Relaxed crystal structures

LaHg3P3 (P63/mmc), relaxed in r2SCAN:
{"group": "P6_3/mmc", "cell": {"a": 4.324, "c": 21.047}, "sites": [["La", "2a", 0, 0, 0], ["Hg", "2c", "1/3", "2/3", 0.25], ["Hg", "4f", "1/3", "2/3", 0.6246], ["P", "2d", "1/3", "2/3", 0.75], ["P", "4f", "1/3", "2/3", 0.0789]]}
